Relaxed structures from a DFT study of a neutral Sb atom on Si's site in clean Si(001)-2×1, strained by +1.5% in its plane

They can include metastable forms and reference structures, such as a clean host or a free molecule. Learned potentials proposed many of the starting structures, and made any amorphous part.

A slab (H32SbSi223, net moment 1 μB), relaxed in r2SCAN+rVV10 with the first 64 atoms held:
256
Lattice="15.6054 0 0 0 15.6054 0 0 0 30" pbc="T T F"
H 1.144 1.951 6
H 2.758 1.951 6
H 5.045 1.951 6
H 6.659 1.951 6
H 8.946 1.951 6
H 10.56 1.951 6
H 12.848 1.951 6
H 14.462 1.951 6
H 1.144 5.852 6
H 2.758 5.852 6
H 5.045 5.852 6
H 6.659 5.852 6
H 8.946 5.852 6
H 10.56 5.852 6
H 12.848 5.852 6
H 14.462 5.852 6
H 1.144 9.753 6
H 2.758 9.753 6
H 5.045 9.753 6
H 6.659 9.753 6
H 8.946 9.753 6
H 10.56 9.753 6
H 12.848 9.753 6
H 14.462 9.753 6
H 1.144 13.655 6
H 2.758 13.655 6
H 5.045 13.655 6
H 6.659 13.655 6
H 8.946 13.655 6
H 10.56 13.655 6
H 12.848 13.655 6
H 14.462 13.655 6
Si 0 1.951 6.955
Si 3.901 1.951 6.955
Si 7.803 1.951 6.955
Si 11.704 1.951 6.955
Si 0 5.852 6.955
Si 3.901 5.852 6.955
Si 7.803 5.852 6.955
Si 11.704 5.852 6.955
Si 0 9.753 6.955
Si 3.901 9.753 6.955
Si 7.803 9.753 6.955
Si 11.704 9.753 6.955
Si 0 13.655 6.955
Si 3.901 13.655 6.955
Si 7.803 13.655 6.955
Si 11.704 13.655 6.955
Si 0 0 8.3
Si 3.901 0 8.3
Si 7.803 0 8.3
Si 11.704 0 8.3
Si 0 3.901 8.3
Si 3.901 3.901 8.3
Si 7.803 3.901 8.3
Si 11.704 3.901 8.3
Si 0 7.803 8.3
Si 3.901 7.803 8.3
Si 7.803 7.803 8.3
Si 11.704 7.803 8.3
Si 0 11.704 8.3
Si 3.901 11.704 8.3
Si 7.803 11.704 8.3
Si 11.704 11.704 8.3
Si 5.853 -0.001 9.647
Si 9.753 -0.001 9.64
Si 1.95 3.9 9.639
Si 5.852 3.9 9.647
Si 9.753 3.9 9.639
Si 13.655 3.9 9.646
Si 1.951 7.804 9.639
Si 5.852 7.804 9.647
Si 9.754 7.804 9.639
Si 13.655 7.804 9.646
Si 1.949 11.707 9.637
Si 5.852 11.705 9.647
Si 9.753 11.705 9.64
Si 13.656 11.707 9.645
Si 1.95 15.602 9.638
Si 13.656 15.603 9.645
Si 1.946 1.947 10.975
Si 5.851 1.949 10.993
Si 9.754 1.949 10.98
Si 13.659 1.947 10.989
Si 1.948 5.852 10.978
Si 5.849 5.852 10.992
Si 9.756 5.852 10.978
Si 13.658 5.852 10.992
Si 1.946 9.757 10.975
Si 5.851 9.755 10.993
Si 9.754 9.755 10.98
Si 13.659 9.757 10.989
Si 1.95 13.655 10.982
Si 5.852 13.655 10.996
Si 9.754 13.655 10.983
Si 13.656 13.655 10.996
Si 0.008 1.947 12.332
Si 3.887 1.941 12.323
Si 7.811 1.945 12.331
Si 11.702 1.941 12.323
Si 0.008 5.852 12.334
Si 3.89 5.852 12.328
Si 7.811 5.852 12.325
Si 11.698 5.852 12.328
Si 0.008 9.756 12.332
Si 3.887 9.764 12.323
Si 7.811 9.758 12.331
Si 11.702 9.764 12.323
Si 0.008 13.655 12.334
Si 3.893 13.655 12.333
Si 7.811 13.655 12.334
Si 11.696 13.655 12.333
Si 3.883 -0.001 13.679
Si 7.811 -0.001 13.682
Si 11.692 -0.001 13.679
Si 0.015 3.899 13.675
Si 3.875 3.891 13.66
Si 7.819 3.903 13.669
Si 11.713 3.892 13.661
Si 0.009 7.805 13.676
Si 3.868 7.814 13.659
Si 7.812 7.801 13.67
Si 11.707 7.813 13.659
Si 0.015 11.705 13.679
Si 3.89 11.706 13.68
Si 7.818 11.705 13.681
Si 11.698 11.706 13.68
Si 0.009 15.604 13.68
Si 5.842 3.868 14.967
Si 9.772 3.868 15.021
Si 13.664 3.897 14.999
Si 5.832 7.836 14.967
Si 9.765 7.836 15.021
Si 13.654 7.807 14.999
Si 5.855 11.708 14.997
Si 9.758 11.709 15.05
Si 13.661 11.707 14.999
Si 5.846 15.601 14.997
Si 9.751 15.601 15.05
Si 13.652 15.603 14.999
Si 1.95 3.897 15.052
Si 1.943 7.807 15.052
Si 1.953 11.706 15.052
Si 1.946 15.603 15.052
Si 5.691 5.852 16.223
Si 5.843 1.943 16.339
Si 13.658 1.947 16.334
Si 9.913 5.853 16.301
Si 13.674 5.852 16.327
Si 5.843 9.761 16.339
Si 13.657 9.757 16.334
Si 5.851 13.655 16.338
Si 13.655 13.655 16.336
Si 1.947 1.947 16.409
Si 9.763 1.942 16.413
Si 1.931 5.852 16.404
Si 1.947 9.756 16.409
Si 9.763 9.762 16.413
Si 1.95 13.654 16.412
Si 9.756 13.655 16.413
Si 3.934 1.944 17.72
Si 7.763 1.902 17.709
Si 11.751 1.943 17.72
Si 15.566 1.946 17.719
Si 3.897 5.851 17.735
Sb 7.76 5.855 17.731
Si 11.791 5.851 17.738
Si 15.565 5.853 17.725
Si 3.934 9.762 17.721
Si 7.763 9.8 17.709
Si 11.75 9.762 17.72
Si 15.565 9.755 17.719
Si 3.94 13.653 17.719
Si 7.764 13.656 17.718
Si 11.746 13.653 17.72
Si 15.565 13.656 17.719
Si 3.933 3.89 19.069
Si 11.745 3.889 19.066
Si 15.527 3.897 19.062
Si 3.976 7.814 19.064
Si 11.785 7.815 19.065
Si 15.57 7.806 19.066
Si 3.934 11.709 19.072
Si 7.728 11.726 19.077
Si 11.738 11.708 19.07
Si 15.525 11.705 19.063
Si 3.978 15.601 19.067
Si 7.771 15.585 19.08
Si 11.779 15.601 19.067
Si 15.569 15.603 19.068
Si 7.733 3.733 19.19
Si 7.778 7.972 19.195
Si 1.92 3.899 20.292
Si 9.762 3.887 20.336
Si 1.976 7.805 20.291
Si 9.816 7.822 20.34
Si 1.919 11.705 20.288
Si 9.73 11.71 20.3
Si 1.977 15.603 20.288
Si 9.785 15.603 20.3
Si 13.632 3.898 20.532
Si 13.683 7.805 20.532
Si 5.822 11.71 20.534
Si 13.628 11.705 20.528
Si 5.874 15.601 20.534
Si 13.679 15.603 20.528
Si 5.794 3.882 20.571
Si 5.846 7.822 20.571
Si 1.952 1.947 21.602
Si 9.767 1.932 21.633
Si 1.95 5.852 21.599
Si 9.749 5.854 21.621
Si 1.95 9.756 21.601
Si 9.763 9.779 21.637
Si 1.947 13.654 21.601
Si 9.754 13.657 21.611
Si 5.847 1.929 21.949
Si 13.65 1.946 21.921
Si 5.858 5.852 21.937
Si 13.649 5.851 21.916
Si 5.844 9.775 21.949
Si 13.651 9.757 21.921
Si 5.852 13.655 21.929
Si 13.647 13.654 21.917
Si 3.771 1.843 23.147
Si 0.117 2.044 23.127
Si 7.927 2.04 23.147
Si 0.116 5.758 23.125
Si 7.927 5.756 23.147
Si 3.776 5.948 23.132
Si 11.584 5.942 23.136
Si 3.769 9.668 23.145
Si 0.118 9.853 23.129
Si 0.112 13.558 23.127
Si 7.925 13.556 23.139
Si 11.582 13.748 23.134
Si 3.775 13.754 23.135
Si 11.594 1.843 23.156
Si 11.595 9.662 23.157
Si 7.923 9.858 23.151
Si 2.901 3.899 23.862
Si 10.716 3.893 23.858
Si 0.992 7.804 23.856
Si 8.793 7.808 23.859
Si 2.888 11.714 23.87
Si 10.713 11.704 23.866
Si 0.99 15.601 23.859
Si 8.798 15.598 23.865
Si 0.671 3.902 24.525
Si 8.489 3.897 24.543
Si 3.218 7.803 24.535
Si 11.021 7.798 24.536
Si 0.659 11.708 24.539
Si 8.483 11.71 24.555
Si 3.213 15.598 24.55
Si 11.027 15.592 24.552

A slab (H32SbSi223, net moment 1 μB), relaxed in r2SCAN+rVV10 with the first 64 atoms held:
256
Lattice="15.6054 0 0 0 15.6054 0 0 0 30" pbc="T T F"
H 1.144 1.951 6
H 2.758 1.951 6
H 5.045 1.951 6
H 6.659 1.951 6
H 8.946 1.951 6
H 10.56 1.951 6
H 12.848 1.951 6
H 14.462 1.951 6
H 1.144 5.852 6
H 2.758 5.852 6
H 5.045 5.852 6
H 6.659 5.852 6
H 8.946 5.852 6
H 10.56 5.852 6
H 12.848 5.852 6
H 14.462 5.852 6
H 1.144 9.753 6
H 2.758 9.753 6
H 5.045 9.753 6
H 6.659 9.753 6
H 8.946 9.753 6
H 10.56 9.753 6
H 12.848 9.753 6
H 14.462 9.753 6
H 1.144 13.655 6
H 2.758 13.655 6
H 5.045 13.655 6
H 6.659 13.655 6
H 8.946 13.655 6
H 10.56 13.655 6
H 12.848 13.655 6
H 14.462 13.655 6
Si 0 1.951 6.955
Si 3.901 1.951 6.955
Si 7.803 1.951 6.955
Si 11.704 1.951 6.955
Si 0 5.852 6.955
Si 3.901 5.852 6.955
Si 7.803 5.852 6.955
Si 11.704 5.852 6.955
Si 0 9.753 6.955
Si 3.901 9.753 6.955
Si 7.803 9.753 6.955
Si 11.704 9.753 6.955
Si 0 13.655 6.955
Si 3.901 13.655 6.955
Si 7.803 13.655 6.955
Si 11.704 13.655 6.955
Si 0 0 8.3
Si 3.901 0 8.3
Si 7.803 0 8.3
Si 11.704 0 8.3
Si 0 3.901 8.3
Si 3.901 3.901 8.3
Si 7.803 3.901 8.3
Si 11.704 3.901 8.3
Si 0 7.803 8.3
Si 3.901 7.803 8.3
Si 7.803 7.803 8.3
Si 11.704 7.803 8.3
Si 0 11.704 8.3
Si 3.901 11.704 8.3
Si 7.803 11.704 8.3
Si 11.704 11.704 8.3
Si 5.852 -0.001 9.647
Si 9.753 -0.001 9.639
Si 1.95 3.9 9.639
Si 5.852 3.9 9.647
Si 9.754 3.9 9.639
Si 13.655 3.9 9.646
Si 1.95 7.804 9.639
Si 5.852 7.804 9.647
Si 9.753 7.804 9.639
Si 13.655 7.804 9.646
Si 1.95 11.707 9.637
Si 5.852 11.705 9.647
Si 9.753 11.705 9.639
Si 13.656 11.707 9.645
Si 1.949 15.603 9.637
Si 13.656 15.603 9.645
Si 1.946 1.947 10.975
Si 5.851 1.949 10.993
Si 9.754 1.949 10.979
Si 13.659 1.947 10.989
Si 1.948 5.852 10.978
Si 5.85 5.852 10.991
Si 9.756 5.852 10.978
Si 13.657 5.852 10.992
Si 1.946 9.757 10.975
Si 5.851 9.755 10.993
Si 9.754 9.755 10.979
Si 13.659 9.757 10.989
Si 1.95 13.655 10.982
Si 5.852 13.655 10.996
Si 9.754 13.655 10.982
Si 13.655 13.655 10.995
Si 0.008 1.948 12.332
Si 3.887 1.94 12.322
Si 7.811 1.946 12.331
Si 11.702 1.94 12.323
Si 0.008 5.851 12.334
Si 3.891 5.852 12.328
Si 7.811 5.851 12.325
Si 11.698 5.853 12.328
Si 0.008 9.756 12.332
Si 3.887 9.764 12.322
Si 7.811 9.758 12.331
Si 11.702 9.763 12.323
Si 0.008 13.654 12.333
Si 3.893 13.655 12.333
Si 7.811 13.654 12.333
Si 11.696 13.655 12.333
Si 0.015 -0.002 13.678
Si 3.89 -0.001 13.68
Si 7.819 -0.001 13.68
Si 11.698 -0.001 13.68
Si 0.009 3.899 13.676
Si 3.868 3.891 13.659
Si 7.812 3.903 13.67
Si 11.706 3.891 13.659
Si 0.015 7.804 13.675
Si 3.875 7.814 13.66
Si 7.819 7.801 13.668
Si 11.713 7.813 13.661
Si 0.009 11.705 13.68
Si 3.883 11.706 13.678
Si 7.812 11.705 13.682
Si 11.691 11.706 13.678
Si 5.832 3.868 14.966
Si 9.766 3.868 15.021
Si 13.653 3.897 14.998
Si 5.843 7.836 14.966
Si 9.772 7.835 15.021
Si 13.664 7.807 14.999
Si 5.846 11.708 14.997
Si 9.751 11.708 15.05
Si 13.651 11.706 14.998
Si 5.856 15.602 14.996
Si 9.759 15.601 15.05
Si 13.661 15.603 14.999
Si 1.944 3.897 15.052
Si 1.95 7.807 15.052
Si 1.946 11.707 15.052
Si 1.953 15.603 15.052
Si 5.691 5.853 16.221
Si 5.843 1.942 16.338
Si 13.657 1.948 16.332
Si 9.912 5.851 16.302
Si 13.674 5.851 16.327
Si 5.843 9.761 16.337
Si 13.658 9.757 16.332
Si 5.851 13.655 16.337
Si 13.655 13.654 16.335
Si 1.947 1.948 16.409
Si 9.763 1.942 16.414
Si 1.931 5.852 16.404
Si 1.947 9.757 16.409
Si 9.763 9.762 16.414
Si 1.949 13.655 16.411
Si 9.756 13.655 16.414
Si 3.934 1.941 17.72
Si 7.763 1.905 17.708
Si 11.751 1.941 17.72
Si 15.564 1.95 17.718
Sb 7.759 5.85 17.731
Si 3.897 5.853 17.734
Si 11.792 5.852 17.738
Si 15.564 5.851 17.724
Si 3.935 9.759 17.719
Si 7.762 9.802 17.708
Si 11.752 9.761 17.72
Si 15.565 9.758 17.719
Si 3.94 13.656 17.718
Si 7.763 13.654 17.718
Si 11.746 13.655 17.72
Si 15.565 13.654 17.718
Si 15.524 -0.001 19.061
Si 3.978 3.89 19.062
Si 11.788 3.889 19.066
Si 15.572 3.898 19.066
Si 3.93 7.814 19.068
Si 11.744 7.814 19.067
Si 15.525 7.807 19.061
Si 3.98 11.708 19.064
Si 7.772 11.725 19.08
Si 11.782 11.708 19.068
Si 15.571 11.706 19.067
Si 3.932 15.601 19.071
Si 7.726 15.585 19.077
Si 11.737 15.601 19.071
Si 7.778 3.733 19.195
Si 7.731 7.971 19.19
Si 1.98 3.898 20.289
Si 9.818 3.882 20.339
Si 1.916 7.805 20.29
Si 9.76 7.818 20.335
Si 1.981 11.705 20.286
Si 9.787 11.706 20.299
Si 1.916 15.604 20.287
Si 9.728 15.6 20.299
Si 13.628 -0.001 20.529
Si 13.685 3.899 20.534
Si 13.631 7.806 20.533
Si 5.874 11.709 20.534
Si 13.682 11.705 20.53
Si 5.819 15.601 20.535
Si 5.845 3.883 20.57
Si 5.79 7.821 20.572
Si 1.95 1.947 21.602
Si 9.763 1.925 21.637
Si 1.951 5.851 21.596
Si 9.749 5.851 21.619
Si 1.951 9.757 21.602
Si 9.767 9.773 21.633
Si 1.948 13.654 21.6
Si 9.754 13.653 21.61
Si 5.842 1.931 21.95
Si 13.653 1.946 21.923
Si 5.856 5.852 21.938
Si 13.652 5.854 21.918
Si 5.844 9.775 21.949
Si 13.652 9.757 21.924
Si 5.851 13.654 21.93
Si 13.649 13.656 21.92
Si 0.12 1.848 23.132
Si 7.922 1.845 23.15
Si 3.768 2.045 23.147
Si 3.773 5.754 23.134
Si 11.584 5.761 23.135
Si 7.927 5.947 23.145
Si 0.12 5.951 23.126
Si 0.12 9.655 23.129
Si 7.925 9.661 23.145
Si 3.769 9.867 23.149
Si 3.773 13.556 23.136
Si 11.582 13.56 23.134
Si 0.115 13.755 23.128
Si 7.925 13.753 23.137
Si 11.596 2.042 23.157
Si 11.594 9.863 23.155
Si 10.711 -0.001 23.861
Si 0.992 3.9 23.854
Si 8.795 3.895 23.856
Si 2.903 7.809 23.859
Si 10.715 7.812 23.854
Si 0.989 11.707 23.857
Si 8.8 11.709 23.859
Si 2.892 15.602 23.865
Si 3.216 3.905 24.546
Si 11.021 3.907 24.538
Si 0.676 7.801 24.534
Si 8.489 7.805 24.543
Si 0.666 15.602 24.542
Si 3.21 11.715 24.553
Si 11.026 11.717 24.554
Si 8.483 15.598 24.554

A slab (H32SbSi223, net moment 1 μB), relaxed in r2SCAN+rVV10 with the first 64 atoms held:
256
Lattice="15.6054 0 0 0 15.6054 0 0 0 30" pbc="T T F"
H 1.144 1.951 6
H 2.758 1.951 6
H 5.045 1.951 6
H 6.659 1.951 6
H 8.946 1.951 6
H 10.56 1.951 6
H 12.848 1.951 6
H 14.462 1.951 6
H 1.144 5.852 6
H 2.758 5.852 6
H 5.045 5.852 6
H 6.659 5.852 6
H 8.946 5.852 6
H 10.56 5.852 6
H 12.848 5.852 6
H 14.462 5.852 6
H 1.144 9.753 6
H 2.758 9.753 6
H 5.045 9.753 6
H 6.659 9.753 6
H 8.946 9.753 6
H 10.56 9.753 6
H 12.848 9.753 6
H 14.462 9.753 6
H 1.144 13.655 6
H 2.758 13.655 6
H 5.045 13.655 6
H 6.659 13.655 6
H 8.946 13.655 6
H 10.56 13.655 6
H 12.848 13.655 6
H 14.462 13.655 6
Si 0 1.951 6.955
Si 3.901 1.951 6.955
Si 7.803 1.951 6.955
Si 11.704 1.951 6.955
Si 0 5.852 6.955
Si 3.901 5.852 6.955
Si 7.803 5.852 6.955
Si 11.704 5.852 6.955
Si 0 9.753 6.955
Si 3.901 9.753 6.955
Si 7.803 9.753 6.955
Si 11.704 9.753 6.955
Si 0 13.655 6.955
Si 3.901 13.655 6.955
Si 7.803 13.655 6.955
Si 11.704 13.655 6.955
Si 0 0 8.3
Si 3.901 0 8.3
Si 7.803 0 8.3
Si 11.704 0 8.3
Si 0 3.901 8.3
Si 3.901 3.901 8.3
Si 7.803 3.901 8.3
Si 11.704 3.901 8.3
Si 0 7.803 8.3
Si 3.901 7.803 8.3
Si 7.803 7.803 8.3
Si 11.704 7.803 8.3
Si 0 11.704 8.3
Si 3.901 11.704 8.3
Si 7.803 11.704 8.3
Si 11.704 11.704 8.3
Si 1.951 0 9.641
Si 5.851 0 9.647
Si 9.754 0 9.64
Si 13.655 0 9.649
Si 1.95 3.899 9.642
Si 5.847 3.885 9.639
Si 9.758 3.885 9.632
Si 1.951 7.803 9.643
Si 5.854 7.803 9.645
Si 9.751 7.803 9.637
Si 1.95 11.706 9.642
Si 5.847 11.721 9.639
Si 9.758 11.721 9.632
Si 13.655 3.899 9.65
Si 13.655 7.803 9.651
Si 13.655 11.706 9.65
Si 1.949 1.949 10.985
Si 5.848 1.945 11.003
Si 9.757 1.945 10.989
Si 13.657 1.949 10.999
Si 5.82 5.838 10.974
Si 9.785 5.838 10.96
Si 1.946 5.851 10.983
Si 13.659 5.851 10.997
Si 1.946 9.755 10.983
Si 5.82 9.768 10.973
Si 9.785 9.767 10.96
Si 13.659 9.755 10.997
Si 1.949 13.656 10.985
Si 5.848 13.66 11.003
Si 9.757 13.66 10.989
Si 13.657 13.656 10.999
Si 7.81 5.693 12.234
Si 7.81 9.912 12.234
Si 0.008 1.948 12.34
Si 3.889 1.947 12.339
Si 7.811 1.929 12.336
Si 11.7 1.947 12.339
Si 0.009 5.85 12.343
Si 3.883 5.841 12.344
Si 11.705 5.841 12.345
Si 0.008 9.755 12.343
Si 3.883 9.765 12.344
Si 11.705 9.764 12.345
Si 0.009 13.656 12.34
Si 3.889 13.659 12.339
Si 7.811 13.676 12.336
Si 11.7 13.659 12.339
Si 0.009 0 13.688
Si 3.883 0 13.689
Si 7.811 0 13.698
Si 11.692 0 13.689
Si 0.016 3.898 13.686
Si 3.884 3.893 13.69
Si 7.819 3.854 13.706
Si 11.704 3.893 13.69
Si 0.009 7.802 13.685
Si 3.837 7.803 13.674
Sb 7.813 7.802 13.702
Si 11.736 7.803 13.677
Si 0.016 11.707 13.686
Si 3.884 11.713 13.69
Si 11.704 11.713 13.69
Si 7.819 11.751 13.706
Si 5.843 0 15.009
Si 13.652 0 15.008
Si 5.846 3.893 15.009
Si 13.665 3.898 15.011
Si 13.672 7.803 15.02
Si 5.846 11.712 15.009
Si 13.665 11.708 15.011
Si 1.945 0 15.062
Si 9.754 0 15.063
Si 1.949 3.898 15.065
Si 9.769 3.893 15.063
Si 1.926 7.803 15.073
Si 5.679 7.803 15.131
Si 1.949 11.707 15.065
Si 9.769 11.712 15.063
Si 9.919 7.803 15.186
Si 13.657 1.948 16.345
Si 13.66 5.846 16.347
Si 13.66 9.759 16.347
Si 5.85 13.659 16.35
Si 13.657 13.657 16.345
Si 1.949 1.948 16.422
Si 5.85 1.946 16.35
Si 9.757 1.946 16.427
Si 1.947 5.847 16.424
Si 5.836 5.817 16.382
Si 1.946 9.759 16.424
Si 5.836 9.789 16.382
Si 1.949 13.657 16.422
Si 9.757 13.659 16.427
Si 9.772 5.817 16.46
Si 9.771 9.789 16.46
Si 7.763 1.949 17.729
Si 11.75 1.95 17.731
Si 15.565 1.948 17.73
Si 3.938 1.95 17.731
Si 7.763 5.855 17.743
Si 15.565 5.85 17.735
Si 7.763 9.751 17.743
Si 15.565 9.755 17.735
Si 3.938 13.655 17.731
Si 7.763 13.657 17.729
Si 11.75 13.655 17.731
Si 15.565 13.658 17.73
Si 3.923 5.839 17.753
Si 11.766 5.839 17.753
Si 3.923 9.766 17.753
Si 11.766 9.766 17.753
Si 3.979 0 19.074
Si 7.771 0 19.077
Si 11.785 0 19.075
Si 15.573 0 19.078
Si 3.927 3.89 19.091
Si 7.725 3.896 19.077
Si 11.745 3.889 19.091
Si 15.526 3.897 19.075
Si 3.978 7.802 19.08
Si 7.771 7.803 19.088
Si 11.787 7.802 19.081
Si 15.573 7.803 19.078
Si 3.927 11.715 19.092
Si 7.725 11.71 19.077
Si 11.745 11.716 19.091
Si 15.526 11.708 19.075
Si 1.981 0 20.299
Si 9.785 0 20.298
Si 1.914 3.896 20.308
Si 9.725 3.9 20.301
Si 1.978 7.802 20.302
Si 9.788 7.802 20.303
Si 1.914 11.709 20.308
Si 9.725 11.706 20.301
Si 5.88 0 20.537
Si 13.684 0 20.54
Si 5.825 3.9 20.541
Si 13.634 3.896 20.547
Si 5.877 7.803 20.543
Si 13.686 7.803 20.544
Si 5.825 11.706 20.541
Si 13.634 11.709 20.548
Si 1.949 1.946 21.615
Si 9.753 1.949 21.61
Si 1.95 5.851 21.612
Si 9.754 5.85 21.611
Si 1.95 9.754 21.611
Si 9.754 9.755 21.61
Si 1.949 13.659 21.616
Si 9.754 13.657 21.61
Si 5.853 1.949 21.929
Si 13.658 1.947 21.935
Si 5.852 5.851 21.93
Si 13.657 5.851 21.932
Si 5.852 9.755 21.93
Si 13.657 9.755 21.932
Si 5.853 13.657 21.929
Si 13.658 13.659 21.935
Si 3.781 1.85 23.139
Si 11.582 1.851 23.138
Si 0.123 2.045 23.146
Si 7.925 2.048 23.138
Si 0.122 5.752 23.142
Si 7.925 5.752 23.137
Si 3.78 5.951 23.138
Si 11.583 5.95 23.138
Si 3.78 9.655 23.137
Si 11.583 9.656 23.138
Si 0.123 9.852 23.141
Si 7.925 9.852 23.137
Si 0.122 13.559 23.146
Si 7.925 13.556 23.138
Si 3.782 13.757 23.139
Si 11.583 13.755 23.139
Si 1 -0.001 23.868
Si 8.797 -0.001 23.858
Si 2.909 3.901 23.857
Si 10.71 3.901 23.856
Si 0.997 7.802 23.86
Si 8.797 7.802 23.856
Si 2.909 11.707 23.857
Si 10.709 11.706 23.856
Si 11.022 0.001 24.544
Si 0.685 3.9 24.545
Si 8.484 3.9 24.543
Si 3.223 7.803 24.544
Si 11.022 7.803 24.541
Si 0.685 11.703 24.545
Si 8.484 11.704 24.543
Si 3.228 0.001 24.551
